Relaxed structures from a DFT study of MoO2Cl2 adsorbed on aminated monoclinic HfO2(001), with 3.8 bridging NH2 and 3.8 bridging OH per nm²

They can include metastable forms and reference structures, such as a clean host or a free molecule. Learned potentials proposed many of the starting structures, and made any amorphous part.

A slab (Cl2H24Hf32MoN8O66), relaxed in r2SCAN+rVV10 with the first 40 atoms held:
133
Lattice="10.179 0 0 0 10.3684 0 0 0 33" pbc="T T F"
H 4.284 1.05 5.001
H 9.373 1.047 5
H 4.287 6.232 5
H 9.374 6.232 5.001
H 3.098 2.048 5.49
H 8.188 2.046 5.488
H 3.101 7.231 5.486
H 8.187 7.23 5.488
N 3.767 1.36 5.815
N 8.857 1.359 5.814
N 3.769 6.543 5.813
N 8.856 6.543 5.814
O 4.429 3.962 6.258
O 9.518 3.962 6.258
O 4.428 9.146 6.258
O 9.518 9.146 6.258
H 0.518 0.019 6.366
H 5.608 0.019 6.365
H 0.519 5.203 6.365
H 5.607 5.203 6.369
O 1.145 0.739 6.639
O 6.234 0.739 6.64
O 1.146 5.925 6.638
O 6.234 5.923 6.642
Hf 2.993 4.974 7.156
Hf 8.082 4.974 7.157
Hf 2.992 10.159 7.157
Hf 8.082 10.158 7.157
Hf 5.071 2.413 7.383
Hf 10.161 2.412 7.382
Hf 5.071 7.597 7.383
Hf 10.16 7.596 7.383
O 1.775 3.385 7.637
O 6.864 3.384 7.637
O 1.775 8.568 7.637
O 6.864 8.569 7.637
O 3.574 1.24 8.471
O 8.664 1.239 8.471
O 3.574 6.424 8.47
O 8.663 6.423 8.471
O 4.039 3.898 8.771
O 9.127 3.894 8.776
O 4.041 9.081 8.773
O 9.127 9.082 8.776
O 0.782 1.69 9.324
O 5.874 1.691 9.331
O 0.784 6.872 9.325
O 5.869 6.878 9.329
Hf 2.463 2.775 9.651
Hf 7.555 2.775 9.662
Hf 2.464 7.961 9.656
Hf 7.55 7.965 9.658
Hf 4.709 0.216 10.112
Hf 9.786 0.227 10.111
Hf 4.694 5.409 10.105
Hf 9.786 5.408 10.11
O 1.313 4.292 10.37
O 6.412 4.304 10.361
O 1.321 9.489 10.36
O 6.418 9.486 10.38
O 3.133 1.333 11.042
O 3.132 6.519 11.042
O 8.213 6.523 11.044
O 8.212 1.335 11.069
O 3.616 3.841 11.321
O 8.713 3.84 11.342
O 3.63 9.024 11.328
O 8.717 9.036 11.336
O 0.346 0.879 12.007
O 5.429 0.855 12.021
O 5.432 6.047 12.011
O 0.339 6.06 12.002
Hf 2.05 4.948 12.265
Hf 7.146 4.949 12.256
Hf 2.055 10.127 12.265
Hf 7.163 10.145 12.3
Hf 4.259 2.384 12.695
Hf 9.38 2.389 12.747
Hf 4.303 7.588 12.718
Hf 9.381 7.603 12.708
O 5.978 3.445 13.001
O 0.913 8.626 13.003
O 6.017 8.634 13.029
O 0.864 3.506 13.064
O 2.692 1.272 13.602
O 2.725 6.455 13.598
O 7.815 6.459 13.602
O 7.787 1.28 13.68
O 3.184 3.928 13.894
O 8.244 3.938 13.921
O 3.197 9.116 13.889
O 8.32 9.144 13.933
O 4.946 1.808 14.7
O 10.056 1.818 14.72
O 4.968 7.009 14.75
O 10.066 6.963 14.717
Hf 6.683 2.788 14.934
Hf 1.686 2.752 15.016
Hf 1.704 7.92 14.965
Hf 6.788 7.935 14.976
Hf 3.742 0.201 15.225
Hf 3.749 5.393 15.216
Hf 8.866 5.405 15.18
Hf 8.88 0.236 15.34
O 5.652 4.504 15.592
O 0.547 9.6 15.598
O 5.603 9.603 15.652
O 0.479 4.428 15.777
H 6.272 5.213 15.927
H 1.126 10.288 16.009
H 6.191 10.296 16.031
O 2.33 1.22 16.123
H 1.118 5.138 16.059
O 7.444 6.349 16.13
O 2.3 6.389 16.12
O 7.278 1.234 16.176
N 3.003 3.826 16.545
N 8.043 8.949 16.534
N 2.971 8.991 16.545
N 8.026 3.674 16.716
H 8.765 8.294 16.817
H 3.703 3.166 16.875
H 8.986 3.385 16.913
H 3.646 8.316 16.883
H 2.507 4.132 17.375
H 7.799 4.437 17.354
H 7.567 9.201 17.396
H 2.454 9.305 17.36
O 5.612 2.627 17.736
Cl 9.631 1.151 17.782
Mo 7.172 2.057 18.123
Cl 6.639 0.063 19.16
O 7.726 3.039 19.376

A slab (Cl2H24Hf32MoN8O66), relaxed in r2SCAN+rVV10 with the first 40 atoms held:
133
Lattice="10.179 0 0 0 10.3684 0 0 0 33" pbc="T T F"
H 4.284 1.05 5.001
H 9.373 1.047 5
H 4.287 6.232 5
H 9.374 6.232 5.001
H 3.098 2.048 5.49
H 8.188 2.046 5.488
H 3.101 7.231 5.486
H 8.187 7.23 5.488
N 3.767 1.36 5.815
N 8.857 1.359 5.814
N 3.769 6.543 5.813
N 8.856 6.543 5.814
O 4.429 3.962 6.258
O 9.518 3.962 6.258
O 4.428 9.146 6.258
O 9.518 9.146 6.258
H 0.518 0.019 6.366
H 5.608 0.019 6.365
H 0.519 5.203 6.365
H 5.607 5.203 6.369
O 1.145 0.739 6.639
O 6.234 0.739 6.64
O 1.146 5.925 6.638
O 6.234 5.923 6.642
Hf 2.993 4.974 7.156
Hf 8.082 4.974 7.157
Hf 2.992 10.159 7.157
Hf 8.082 10.158 7.157
Hf 5.071 2.413 7.383
Hf 10.161 2.412 7.382
Hf 5.071 7.597 7.383
Hf 10.16 7.596 7.383
O 1.775 3.385 7.637
O 6.864 3.384 7.637
O 1.775 8.568 7.637
O 6.864 8.569 7.637
O 3.574 1.24 8.471
O 8.664 1.239 8.471
O 3.574 6.424 8.47
O 8.663 6.423 8.471
O 4.039 3.897 8.77
O 9.127 3.895 8.773
O 4.041 9.081 8.774
O 9.127 9.082 8.776
O 0.779 1.692 9.329
O 5.875 1.688 9.328
O 0.781 6.876 9.327
O 5.871 6.875 9.327
Hf 2.464 2.775 9.652
Hf 7.556 2.774 9.659
Hf 2.463 7.962 9.655
Hf 7.551 7.964 9.658
Hf 4.707 0.217 10.112
Hf 9.787 0.224 10.114
Hf 4.693 5.408 10.104
Hf 9.786 5.406 10.107
O 1.319 4.3 10.36
O 6.405 4.294 10.365
O 1.322 9.492 10.36
O 6.416 9.485 10.38
O 3.132 1.331 11.045
O 3.129 6.518 11.042
O 8.214 6.519 11.041
O 8.209 1.334 11.074
O 3.62 3.837 11.32
O 8.711 3.838 11.329
O 3.628 9.025 11.329
O 8.716 9.031 11.333
O 0.337 0.866 12.016
O 5.435 0.865 12.018
O 0.335 6.05 12.006
O 5.43 6.051 12.006
Hf 2.051 4.946 12.26
Hf 7.145 4.95 12.252
Hf 2.056 10.128 12.268
Hf 7.161 10.142 12.296
Hf 4.265 2.385 12.703
Hf 9.37 2.392 12.739
Hf 4.295 7.585 12.717
Hf 9.383 7.597 12.711
O 0.874 3.481 13.032
O 5.968 3.462 13.032
O 0.916 8.623 13.002
O 6.007 8.64 13.024
O 2.697 1.272 13.606
O 2.716 6.454 13.598
O 7.808 6.461 13.594
O 7.776 1.277 13.699
O 3.183 3.929 13.887
O 8.246 3.94 13.89
O 3.197 9.122 13.898
O 8.319 9.141 13.919
O 4.948 1.801 14.717
O 10.043 1.827 14.717
O 4.963 6.994 14.731
O 10.057 6.984 14.735
Hf 1.681 2.753 14.991
Hf 6.691 2.795 14.957
Hf 1.699 7.918 14.968
Hf 6.777 7.925 14.961
Hf 3.734 0.204 15.243
Hf 3.75 5.388 15.214
Hf 8.844 5.397 15.186
Hf 8.894 0.222 15.311
O 5.641 4.489 15.632
O 0.55 9.614 15.601
O 0.503 4.441 15.716
O 5.579 9.567 15.674
H 1.133 5.152 16.01
H 6.267 5.208 15.95
H 1.134 10.32 15.99
H 6.166 10.267 16.043
O 2.291 1.216 16.123
O 2.312 6.391 16.124
O 7.403 6.355 16.114
O 7.232 1.159 16.197
N 2.984 3.817 16.531
N 8.067 8.921 16.512
N 8.093 3.723 16.558
N 2.955 8.993 16.558
H 8.803 8.252 16.715
H 9.015 3.363 16.797
H 3.666 3.137 16.856
H 3.627 8.317 16.902
O 9.368 1.06 17.368
H 2.487 4.123 17.361
H 7.723 4.212 17.367
H 7.605 9.067 17.404
H 2.427 9.306 17.366
Mo 7.822 1.489 18.098
Cl 5.541 2.324 18.132
O 7.427 0.128 18.991
Cl 8.479 2.999 19.679
